Relaxed structures from a DFT study of Sb on Al's site at the 1/2⟨110⟩ edge dislocation in Al (Fm-3m)

They can include metastable forms and reference structures, such as a clean host or a free molecule. Learned potentials proposed many of the starting structures, and made any amorphous part.

The defect in the dipole's cell (Al743Sb), relaxed in PBEsol with the first 502 atoms held:
744
Lattice="44.2214 0 0 0.0733 27.8419 2.4589 0 0 9.8355" pbc="T T T"
Al 5.705 1.381 0.748
Al 17.616 1.38 0.744
Al 8.663 1.494 0.717
Al 11.652 1.538 0.703
Al 14.649 1.497 0.713
Al 23.516 1.069 0.798
Al 2.763 1.239 0.775
Al 20.571 1.227 0.774
Al 29.549 7.71 0.784
Al 32.38 7.662 0.786
Al 35.214 7.672 0.785
Al 38.047 7.735 0.78
Al 26.724 7.805 0.781
Al 40.875 7.838 0.775
Al 23.913 7.932 0.781
Al 43.688 7.966 0.775
Al 2.254 8.104 0.787
Al 21.132 8.079 0.795
Al 18.395 8.247 0.841
Al 4.997 8.258 0.827
Al 7.69 8.405 0.917
Al 15.707 8.394 0.939
Al 10.361 8.413 1.019
Al 13.035 8.398 1.031
Al 7.086 3.719 1.524
Al 16.238 3.718 1.517
Al 10.112 3.793 1.476
Al 13.195 3.79 1.47
Al 27.994 3.139 1.628
Al 25.085 3.265 1.61
Al 42.499 3.298 1.605
Al 1.188 3.435 1.587
Al 22.164 3.411 1.589
Al 4.118 3.578 1.564
Al 19.221 3.568 1.561
Al 30.992 10.008 1.591
Al 33.796 9.988 1.591
Al 36.602 10.023 1.591
Al 28.193 10.083 1.593
Al 39.405 10.11 1.591
Al 25.406 10.202 1.598
Al 42.198 10.234 1.595
Al 0.751 10.38 1.605
Al 22.637 10.352 1.61
Al 3.505 10.539 1.625
Al 19.889 10.521 1.634
Al 22.864 17.443 1.628
Al 3.306 17.599 1.646
Al 20.097 17.596 1.641
Al 6.101 17.719 1.649
Al 17.312 17.719 1.646
Al 8.904 17.8 1.65
Al 11.71 17.828 1.65
Al 14.514 17.8 1.649
Al 6.241 10.697 1.658
Al 17.155 10.689 1.668
Al 8.977 10.79 1.696
Al 11.7 10.8 1.716
Al 14.421 10.78 1.704
Al 11.655 6.036 2.095
Al 8.524 6.027 2.199
Al 14.783 6.018 2.173
Al 5.454 5.922 2.335
Al 17.883 5.912 2.322
Al 32.364 5.342 2.441
Al 29.497 5.393 2.436
Al 38.097 5.42 2.431
Al 26.625 5.492 2.425
Al 40.967 5.527 2.42
Al 23.745 5.62 2.411
Al 43.842 5.652 2.407
Al 2.512 5.784 2.388
Al 20.845 5.761 2.386
Al 26.855 12.482 2.41
Al 24.095 12.63 2.425
Al 43.51 12.657 2.426
Al 2.047 12.819 2.445
Al 21.346 12.799 2.448
Al 22.008 26.727 2.445
Al 4.394 26.88 2.424
Al 19.069 26.879 2.423
Al 7.321 27.003 2.404
Al 16.133 27.007 2.401
Al 4.802 12.976 2.467
Al 18.598 12.964 2.473
Al 7.563 13.094 2.491
Al 10.326 13.146 2.512
Al 13.083 13.143 2.515
Al 15.841 13.085 2.497
Al 21.592 19.866 2.459
Al 4.633 19.992 2.464
Al 18.784 19.995 2.46
Al 7.463 20.091 2.46
Al 10.297 20.148 2.455
Al 13.13 20.15 2.454
Al 15.961 20.096 2.456
Al 24.955 26.569 2.469
Al 22.045 1.147 3.245
Al 1.297 1.166 3.244
Al 4.233 1.311 3.221
Al 19.095 1.305 3.219
Al 7.181 1.444 3.191
Al 16.135 1.446 3.186
Al 10.153 1.526 3.166
Al 13.155 1.528 3.164
Al 30.964 7.679 3.245
Al 33.797 7.66 3.245
Al 36.631 7.697 3.241
Al 28.135 7.753 3.241
Al 39.463 7.782 3.236
Al 25.316 7.866 3.239
Al 42.284 7.9 3.233
Al 0.865 8.034 3.237
Al 22.517 8.003 3.244
Al 25.527 14.91 3.235
Al 24.986 0.992 3.268
Al 3.632 8.179 3.261
Al 19.757 8.16 3.271
Al 6.349 8.34 3.325
Al 17.047 8.333 3.343
Al 0.611 15.098 3.266
Al 22.78 15.08 3.26
Al 20.027 15.244 3.281
Al 3.373 15.255 3.282
Al 6.145 15.385 3.292
Al 17.263 15.379 3.293
Al 8.927 15.467 3.3
Al 11.709 15.494 3.305
Al 14.488 15.464 3.302
Al 23.22 22.108 3.301
Al 3.112 22.243 3.283
Al 20.329 22.245 3.282
Al 5.983 22.359 3.272
Al 8.851 22.444 3.263
Al 14.583 22.448 3.261
Al 17.453 22.364 3.269
Al 11.717 22.477 3.258
Al 9.027 8.428 3.433
Al 11.697 8.394 3.499
Al 14.37 8.41 3.452
Al 11.652 3.796 3.923
Al 2.65 3.506 4.036
Al 20.697 3.488 4.035
Al 17.735 3.647 4
Al 5.596 3.651 4.005
Al 8.59 3.769 3.958
Al 14.726 3.768 3.95
Al 32.394 9.991 4.05
Al 35.199 9.999 4.049
Al 38.005 10.061 4.05
Al 26.541 3.199 4.078
Al 23.627 3.337 4.059
Al 43.952 3.366 4.055
Al 29.592 10.04 4.051
Al 26.798 10.138 4.054
Al 40.803 10.168 4.051
Al 24.019 10.274 4.062
Al 43.587 10.305 4.057
Al 21.261 10.434 4.079
Al 2.13 10.458 4.072
Al 4.874 10.62 4.099
Al 18.521 10.609 4.109
Al 15.787 10.747 4.146
Al 7.609 10.757 4.136
Al 24.239 17.359 4.075
Al 1.915 17.529 4.102
Al 21.483 17.522 4.095
Al 4.702 17.663 4.107
Al 18.706 17.662 4.103
Al 7.502 17.765 4.108
Al 10.307 17.821 4.109
Al 13.113 17.821 4.108
Al 15.914 17.766 4.107
Al 21.895 24.46 4.102
Al 4.472 24.598 4.084
Al 18.979 24.6 4.082
Al 7.372 24.71 4.068
Al 16.072 24.715 4.065
Al 10.271 24.779 4.057
Al 13.17 24.782 4.056
Al 10.341 10.801 4.169
Al 13.059 10.794 4.173
Al 10.096 6.039 4.586
Al 13.213 6.032 4.57
Al 6.968 5.985 4.738
Al 16.353 5.978 4.715
Al 19.376 5.836 4.822
Al 3.973 5.853 4.828
Al 11.724 27.094 4.846
Al 33.797 5.339 4.899
Al 28.062 5.438 4.89
Al 30.931 5.361 4.898
Al 36.663 5.38 4.894
Al 39.532 5.47 4.885
Al 25.187 5.554 4.878
Al 42.403 5.588 4.873
Al 1.063 5.718 4.858
Al 22.299 5.689 4.859
Al 28.239 12.423 4.863
Al 25.473 12.552 4.875
Al 42.129 12.58 4.878
Al 0.669 12.738 4.894
Al 22.72 12.714 4.894
Al 3.424 12.899 4.914
Al 19.973 12.884 4.919
Al 6.181 13.042 4.938
Al 17.221 13.032 4.944
Al 22.986 19.793 4.912
Al 3.223 19.931 4.925
Al 20.191 19.933 4.919
Al 6.047 20.046 4.921
Al 17.374 20.05 4.917
Al 8.88 20.126 4.916
Al 14.546 20.129 4.914
Al 11.713 20.156 4.913
Al 23.481 26.648 4.915
Al 2.931 26.811 4.892
Al 20.538 26.804 4.893
Al 5.857 26.946 4.872
Al 17.601 26.947 4.871
Al 8.787 27.05 4.854
Al 14.664 27.054 4.852
Al 8.945 13.128 4.961
Al 14.462 13.121 4.967
Al 11.705 13.151 4.976
Al 8.663 1.494 5.635
Al 11.652 1.538 5.621
Al 14.649 1.497 5.631
Al 23.516 1.069 5.716
Al 2.763 1.239 5.692
Al 20.571 1.227 5.692
Al 5.705 1.381 5.666
Al 17.616 1.38 5.662
Al 29.549 7.71 5.702
Al 32.38 7.662 5.704
Al 35.214 7.672 5.702
Al 38.047 7.735 5.698
Al 26.724 7.805 5.698
Al 40.875 7.838 5.693
Al 23.913 7.932 5.698
Al 43.688 7.966 5.693
Al 2.254 8.104 5.704
Al 21.132 8.079 5.712
Al 4.997 8.258 5.745
Al 24.154 14.994 5.707
Al 1.99 15.178 5.734
Al 21.405 15.164 5.73
Al 4.758 15.325 5.746
Al 18.647 15.317 5.747
Al 21.772 22.178 5.749
Al 4.548 22.304 5.736
Al 18.89 22.308 5.734
Al 7.418 22.407 5.726
Al 16.018 22.412 5.723
Al 10.284 22.468 5.719
Al 13.15 22.47 5.718
Al 18.395 8.247 5.759
Al 7.69 8.405 5.835
Al 7.536 15.433 5.756
Al 15.876 15.428 5.757
Al 10.318 15.488 5.762
Al 13.099 15.486 5.763
Al 10.361 8.413 5.937
Al 13.035 8.397 5.948
Al 15.707 8.394 5.856
Al 7.086 3.719 6.442
Al 16.238 3.718 6.435
Al 10.112 3.792 6.393
Al 13.195 3.789 6.388
Al 27.994 3.139 6.546
Al 25.085 3.265 6.528
Al 42.499 3.298 6.522
Al 1.188 3.435 6.505
Al 22.164 3.411 6.507
Al 4.118 3.578 6.481
Al 19.221 3.568 6.479
Al 30.992 10.008 6.509
Al 33.796 9.988 6.508
Al 36.602 10.023 6.508
Al 28.193 10.083 6.511
Al 39.405 10.11 6.509
Al 25.406 10.202 6.516
Al 42.198 10.234 6.512
Al 0.751 10.38 6.522
Al 22.637 10.352 6.528
Al 3.505 10.539 6.543
Al 22.864 17.443 6.545
Al 20.435 24.532 6.55
Al 5.922 24.658 6.534
Al 17.525 24.662 6.532
Al 8.822 24.752 6.52
Al 11.72 24.79 6.514
Al 14.621 24.756 6.518
Al 19.889 10.521 6.552
Al 6.241 10.697 6.576
Al 17.155 10.689 6.586
Al 8.977 10.79 6.614
Al 11.7 10.8 6.634
Al 14.421 10.78 6.622
Al 3.306 17.599 6.564
Al 20.097 17.596 6.559
Al 6.101 17.719 6.567
Al 17.312 17.719 6.564
Al 8.904 17.8 6.567
Al 11.71 17.828 6.567
Al 14.514 17.8 6.566
Al 23.359 24.385 6.572
Al 3.02 24.534 6.551
Al 11.655 6.036 7.013
Al 8.525 6.027 7.116
Al 14.782 6.018 7.09
Al 17.883 5.912 7.24
Al 38.097 5.42 7.349
Al 26.625 5.492 7.343
Al 40.967 5.527 7.338
Al 23.745 5.62 7.328
Al 43.842 5.652 7.325
Al 2.512 5.784 7.306
Al 20.845 5.761 7.304
Al 5.454 5.922 7.253
Al 26.855 12.481 7.327
Al 24.095 12.63 7.343
Al 43.51 12.657 7.344
Al 4.394 26.88 7.342
Al 19.069 26.879 7.341
Al 7.321 27.003 7.321
Al 16.133 27.007 7.319
Al 10.255 27.081 7.307
Al 13.195 27.084 7.307
Al 32.364 5.342 7.358
Al 29.497 5.393 7.354
Al 2.047 12.819 7.362
Al 21.346 12.799 7.365
Al 4.802 12.976 7.385
Al 18.598 12.964 7.391
Al 7.563 13.094 7.408
Al 10.326 13.146 7.43
Al 13.083 13.143 7.433
Al 15.841 13.085 7.415
Al 21.592 19.866 7.376
Al 4.633 19.992 7.382
Al 18.784 19.995 7.377
Al 7.463 20.091 7.377
Al 10.297 20.148 7.373
Al 13.13 20.15 7.372
Al 15.961 20.096 7.374
Al 24.955 26.569 7.387
Al 22.008 26.727 7.363
Al 4.233 1.311 8.139
Al 19.095 1.305 8.136
Al 7.181 1.444 8.108
Al 16.135 1.446 8.104
Al 10.153 1.526 8.083
Al 13.154 1.528 8.081
Al 24.986 0.992 8.185
Al 22.045 1.147 8.163
Al 1.297 1.166 8.161
Al 30.964 7.68 8.162
Al 33.797 7.66 8.162
Al 36.631 7.697 8.159
Al 28.135 7.753 8.158
Al 39.463 7.782 8.153
Al 25.316 7.866 8.156
Al 42.284 7.9 8.15
Al 0.865 8.034 8.155
Al 22.518 8.003 8.161
Al 3.632 8.179 8.178
Al 19.757 8.159 8.188
Al 6.349 8.34 8.242
Al 25.527 14.91 8.153
Al 0.611 15.098 8.184
Al 22.78 15.08 8.178
Al 20.027 15.244 8.198
Al 3.373 15.255 8.199
Al 6.145 15.385 8.21
Al 17.263 15.379 8.211
Al 8.927 15.467 8.218
Al 11.709 15.494 8.223
Al 14.488 15.464 8.22
Al 23.22 22.108 8.219
Al 3.112 22.243 8.201
Al 20.329 22.245 8.2
Al 5.983 22.359 8.19
Al 8.851 22.444 8.18
Al 14.583 22.448 8.178
Al 17.453 22.364 8.187
Al 11.717 22.477 8.176
Al 17.047 8.334 8.26
Al 9.026 8.428 8.35
Al 11.697 8.394 8.416
Al 14.37 8.41 8.369
Al 11.652 3.796 8.841
Al 17.735 3.647 8.917
Al 5.597 3.651 8.922
Al 8.59 3.769 8.875
Al 14.726 3.768 8.867
Al 26.541 3.199 8.996
Al 23.627 3.337 8.976
Al 43.952 3.366 8.972
Al 2.649 3.506 8.953
Al 20.697 3.488 8.953
Al 29.592 10.04 8.968
Al 32.394 9.991 8.967
Al 35.199 9.999 8.967
Al 26.798 10.138 8.971
Al 38.005 10.061 8.967
Al 40.803 10.168 8.969
Al 24.019 10.274 8.979
Al 43.587 10.305 8.975
Al 21.261 10.434 8.996
Al 2.13 10.458 8.99
Al 4.874 10.62 9.017
Al 18.522 10.609 9.026
Al 24.239 17.359 8.993
Al 1.915 17.529 9.019
Al 21.483 17.522 9.012
Al 4.702 17.663 9.024
Al 18.706 17.662 9.021
Al 7.502 17.765 9.025
Al 10.307 17.821 9.026
Al 13.113 17.821 9.025
Al 15.914 17.766 9.024
Al 21.895 24.46 9.019
Al 4.472 24.598 9.001
Al 18.979 24.6 8.999
Al 7.372 24.71 8.985
Al 16.072 24.715 8.983
Al 10.271 24.779 8.975
Al 13.17 24.782 8.974
Al 15.787 10.747 9.063
Al 7.609 10.757 9.053
Al 10.341 10.801 9.086
Al 13.059 10.794 9.09
Al 10.095 6.039 9.503
Al 13.213 6.032 9.488
Al 16.352 5.978 9.631
Al 19.376 5.836 9.739
Al 3.973 5.853 9.745
Al 6.968 5.985 9.654
Al 33.797 5.339 9.816
Al 28.062 5.438 9.807
Al 30.931 5.361 9.815
Al 36.663 5.38 9.811
Al 39.532 5.47 9.802
Al 25.187 5.554 9.795
Al 42.403 5.588 9.79
Al 1.063 5.718 9.775
Al 22.299 5.689 9.777
Al 28.239 12.423 9.78
Al 25.473 12.552 9.792
Al 42.129 12.58 9.795
Al 0.669 12.738 9.811
Al 22.72 12.714 9.812
Al 3.424 12.899 9.832
Al 19.973 12.884 9.837
Al 22.986 19.793 9.829
Al 3.223 19.932 9.842
Al 20.191 19.933 9.836
Al 6.047 20.046 9.838
Al 17.374 20.05 9.834
Al 8.88 20.126 9.833
Al 14.546 20.129 9.831
Al 11.713 20.156 9.83
Al 23.481 26.648 9.833
Al 2.931 26.811 9.81
Al 20.538 26.804 9.81
Al 5.857 26.946 9.79
Al 17.601 26.948 9.788
Al 8.787 27.05 9.771
Al 11.724 27.094 9.764
Al 14.664 27.054 9.77
Al 6.181 13.042 9.855
Al 17.221 13.032 9.861
Al 8.945 13.128 9.878
Al 14.462 13.122 9.884
Al 11.705 13.151 9.893
Al 24.154 14.994 10.624
Al 21.405 15.164 10.648
Al 7.418 22.407 10.643
Al 16.018 22.412 10.64
Al 10.284 22.468 10.636
Al 13.15 22.47 10.635
Al 1.99 15.178 10.651
Al 4.758 15.325 10.664
Al 18.647 15.317 10.664
Al 7.536 15.433 10.673
Al 15.876 15.428 10.674
Al 10.318 15.488 10.68
Al 13.099 15.486 10.681
Al 21.772 22.178 10.667
Al 4.548 22.304 10.654
Al 18.89 22.308 10.651
Al 17.525 24.662 11.449
Al 8.822 24.751 11.437
Al 11.72 24.79 11.431
Al 14.621 24.756 11.435
Al 23.359 24.385 11.489
Al 3.02 24.534 11.468
Al 20.435 24.532 11.468
Al 5.922 24.658 11.452
Al 10.255 27.081 12.225
Al 13.195 27.084 12.224
Al 32.326 0.724 0.833
Al 35.26 0.716 0.832
Al 29.382 0.808 0.832
Al 38.193 0.822 0.814
Al 26.448 0.926 0.818
Al 41.128 0.959 0.805
Al 44.056 1.098 0.793
Al 33.795 16.959 1.531
Al 33.798 3.022 1.634
Al 30.9 3.054 1.634
Al 36.692 3.068 1.625
Al 39.592 3.172 1.615
Al 31.079 17.014 1.551
Al 36.537 16.984 1.555
Al 28.347 17.114 1.579
Al 39.264 17.135 1.597
Al 25.612 17.275 1.607
Al 42 17.297 1.623
Al 0.532 17.454 1.638
Al 35.129 19.268 2.262
Al 29.806 19.404 2.332
Al 32.478 19.387 2.25
Al 35.23 5.352 2.437
Al 32.402 12.316 2.398
Al 35.188 12.323 2.398
Al 29.624 12.373 2.402
Al 37.974 12.386 2.405
Al 40.748 12.505 2.414
Al 37.801 19.408 2.365
Al 27.113 19.553 2.407
Al 40.506 19.577 2.434
Al 24.374 19.714 2.445
Al 1.471 26.742 2.442
Al 43.254 19.729 2.46
Al 1.822 19.865 2.466
Al 33.865 26.245 2.506
Al 30.85 26.326 2.513
Al 36.848 26.311 2.485
Al 27.891 26.432 2.494
Al 39.824 26.46 2.472
Al 42.768 26.602 2.457
Al 33.797 14.637 3.194
Al 31.036 14.675 3.2
Al 36.563 14.669 3.21
Al 28.278 14.767 3.216
Al 39.328 14.782 3.228
Al 42.08 14.937 3.25
Al 33.797 0.709 3.29
Al 30.844 0.771 3.298
Al 36.723 0.761 3.281
Al 27.914 0.864 3.287
Al 39.669 0.898 3.274
Al 42.594 1.029 3.26
Al 26.119 21.961 3.334
Al 41.591 21.983 3.312
Al 0.251 22.114 3.294
Al 29.102 21.83 3.419
Al 38.7 21.837 3.358
Sb 35.431 21.852 3.442
Al 32.133 21.759 3.569
Al 29.71 17.049 4.023
Al 32.44 16.987 3.999
Al 35.163 16.963 4.006
Al 37.904 17.046 4.039
Al 32.352 3.028 4.094
Al 35.245 3.038 4.089
Al 29.446 3.097 4.092
Al 38.14 3.114 4.079
Al 41.047 3.238 4.069
Al 26.979 17.19 4.053
Al 40.631 17.219 4.072
Al 43.375 17.376 4.091
Al 39.978 24.2 4.136
Al 24.815 24.31 4.124
Al 42.892 24.334 4.113
Al 1.575 24.469 4.099
Al 33.708 24.033 4.248
Al 30.717 24.061 4.197
Al 37.064 24.096 4.189
Al 27.757 24.163 4.153
Al 31.13 19.363 4.75
Al 33.792 19.364 4.711
Al 36.476 19.314 4.787
Al 28.458 19.469 4.831
Al 31.014 12.34 4.859
Al 33.796 12.313 4.858
Al 36.58 12.349 4.863
Al 39.36 12.442 4.869
Al 39.142 19.505 4.866
Al 25.747 19.634 4.89
Al 41.875 19.654 4.909
Al 0.423 19.797 4.924
Al 26.418 26.5 4.94
Al 41.306 26.536 4.924
Al 44.233 26.672 4.908
Al 35.36 26.24 4.95
Al 32.316 26.309 4.983
Al 29.36 26.379 4.966
Al 38.374 26.412 4.95
Al 35.261 0.729 5.738
Al 38.192 0.82 5.733
Al 26.449 0.926 5.737
Al 41.13 0.959 5.726
Al 44.056 1.097 5.711
Al 29.657 14.713 5.666
Al 32.42 14.656 5.654
Al 35.179 14.654 5.664
Al 37.944 14.727 5.68
Al 26.901 14.834 5.685
Al 40.704 14.857 5.698
Al 43.456 15.016 5.717
Al 1.685 22.179 5.747
Al 32.328 0.722 5.752
Al 29.38 0.809 5.754
Al 27.597 21.891 5.827
Al 40.139 21.915 5.79
Al 24.66 22.033 5.772
Al 43.033 22.049 5.76
Al 30.608 21.778 5.952
Al 37.132 21.767 5.952
Al 33.724 21.753 6.098
Al 36.693 3.067 6.544
Al 39.591 3.17 6.532
Al 31.076 17.005 6.47
Al 33.806 16.998 6.457
Al 36.529 17.018 6.486
Al 28.345 17.111 6.497
Al 39.265 17.132 6.515
Al 25.611 17.274 6.525
Al 42 17.297 6.54
Al 33.799 3.021 6.553
Al 30.901 3.053 6.552
Al 0.533 17.453 6.557
Al 35.413 23.958 6.622
Al 29.234 24.105 6.638
Al 38.497 24.121 6.611
Al 26.285 24.234 6.595
Al 41.433 24.268 6.584
Al 0.123 24.402 6.564
Al 32.217 24.024 6.671
Al 32.463 19.364 7.176
Al 35.136 19.418 7.166
Al 32.404 12.32 7.316
Al 35.188 12.323 7.319
Al 29.625 12.374 7.319
Al 37.972 12.389 7.323
Al 40.747 12.507 7.331
Al 29.796 19.399 7.251
Al 37.809 19.404 7.296
Al 27.109 19.552 7.326
Al 40.507 19.579 7.35
Al 35.231 5.349 7.355
Al 24.373 19.714 7.363
Al 43.255 19.729 7.378
Al 1.82 19.865 7.384
Al 33.858 26.246 7.403
Al 30.843 26.33 7.44
Al 36.856 26.309 7.39
Al 27.891 26.434 7.413
Al 39.831 26.463 7.397
Al 42.768 26.603 7.375
Al 1.472 26.742 7.36
Al 33.799 14.648 8.112
Al 31.038 14.676 8.117
Al 36.562 14.68 8.129
Al 28.278 14.767 8.134
Al 39.325 14.786 8.147
Al 33.795 0.71 8.211
Al 30.856 0.758 8.211
Al 36.726 0.765 8.199
Al 27.915 0.862 8.206
Al 39.66 0.887 8.188
Al 42.592 1.027 8.178
Al 42.08 14.936 8.167
Al 41.589 21.984 8.228
Al 0.249 22.115 8.211
Al 29.103 21.83 8.343
Al 38.676 21.839 8.274
Al 26.121 21.962 8.251
Al 32.145 21.765 8.452
Al 35.425 21.775 8.506
Al 29.712 17.05 8.942
Al 32.443 16.992 8.917
Al 35.164 17.001 8.92
Al 32.351 3.028 9.012
Al 35.245 3.034 9.01
Al 29.447 3.094 9.007
Al 38.141 3.115 8.997
Al 41.045 3.234 8.985
Al 37.897 17.062 8.96
Al 26.98 17.191 8.971
Al 40.629 17.217 8.989
Al 43.373 17.376 9.009
Al 36.973 24.041 9.041
Al 24.817 24.31 9.042
Al 42.89 24.334 9.032
Al 1.573 24.469 9.017
Al 33.804 23.991 9.072
Al 30.736 24.06 9.121
Al 27.758 24.164 9.073
Al 39.959 24.195 9.058
Al 33.808 19.391 9.61
Al 31.14 19.37 9.664
Al 36.461 19.378 9.694
Al 31.013 12.337 9.776
Al 33.795 12.312 9.774
Al 36.581 12.348 9.778
Al 39.362 12.44 9.785
Al 28.463 19.471 9.751
Al 39.148 19.497 9.782
Al 25.749 19.635 9.808
Al 41.875 19.655 9.826
Al 0.423 19.798 9.841
Al 35.358 26.29 9.837
Al 41.3 26.531 9.843
Al 44.23 26.672 9.826
Al 32.357 26.28 9.887
Al 29.365 26.375 9.886
Al 38.339 26.384 9.854
Al 26.421 26.499 9.858
Al 32.414 14.646 10.569
Al 35.179 14.649 10.571
Al 29.657 14.715 10.585
Al 37.948 14.717 10.594
Al 26.902 14.835 10.603
Al 40.704 14.857 10.616
Al 43.456 15.016 10.635
Al 37.223 21.785 10.738
Al 27.597 21.892 10.746
Al 40.153 21.913 10.701
Al 24.66 22.033 10.689
Al 43.036 22.051 10.679
Al 1.685 22.179 10.664
Al 30.628 21.788 10.865
Al 33.649 21.783 10.874
Al 35.406 24.04 11.423
Al 38.465 24.125 11.524
Al 26.284 24.235 11.514
Al 41.425 24.265 11.5
Al 0.123 24.403 11.483
Al 32.261 24.034 11.588
Al 29.245 24.101 11.551
